Relaxed point defects in Ba4CaSbGa2 (I4/mcm)

Each is one defect in a periodic cell, named by the atoms that it adds and removes. Nearby atoms may have rearranged, and its site needn't be the most stable one. Unless it was free, the lattice is the bulk crystal's, which may come from another functional.

One Ca vacancy (Ba24Ca5Ga12Sb6, net moment 8.8 μB), relaxed in r2SCAN:
47
Lattice="4.3646 4.3646 8.2119 -8.7292 8.7292 0 0 -26.1876 0" pbc="T T T"
Ga -5.069 -18.441 0
Ga -7.702 -13.793 0.019
Ga -0.926 -12.175 0.033
Ga -3.426 -7.819 0.014
Ga -5.292 -0.921 0.023
Ga -3.66 0.982 0
Ga -7.856 3.411 0.009
Ca -4.365 4.365 0
Ca -4.418 -13.126 0.352
Ca -0.056 -8.704 0.382
Ba -1.521 2.616 2.144
Ba -7.23 6.119 2.121
Ba -6.197 -15.979 2.154
Ba -1.521 -14.818 2.243
Ba -5.966 -7.124 2.239
Ba -2.626 -1.537 2.192
Ba -2.649 -19.053 2.272
Ba -7.177 -11.34 2.343
Ba -2.792 -10.353 2.283
Ba -1.72 -5.899 2.339
Ba -7.032 -2.853 2.259
Ba -6.007 1.679 2.307
Sb -4.391 -13.19 3.797
Sb -4.341 4.384 3.838
Sb -0.008 -8.774 3.909
Sb -4.357 -4.32 4.303
Sb -0.023 -17.478 4.374
Sb 0.027 0.096 4.415
Ba 1.642 -14.773 5.905
Ba -2.644 -7.194 5.873
Ba -1.573 -2.741 5.929
Ba 2.812 -1.753 5.869
Ba -1.716 5.959 5.94
Ba -1.739 -11.557 6.02
Ba 2.667 -10.241 5.953
Ba 1.602 -5.97 5.973
Ba -2.844 1.724 5.969
Ba 2.865 -19.212 6.091
Ba -2.843 -15.709 6.068
Ba 1.832 2.886 6.058
Ca -4.308 -4.39 7.83
Ca 0.054 0.032 7.86
Ga 3.491 -16.505 8.203
Ga 0.927 -12.173 8.189
Ga -0.939 -5.274 8.198
Ga -3.439 -0.919 8.179
Ga 3.338 0.699 8.193
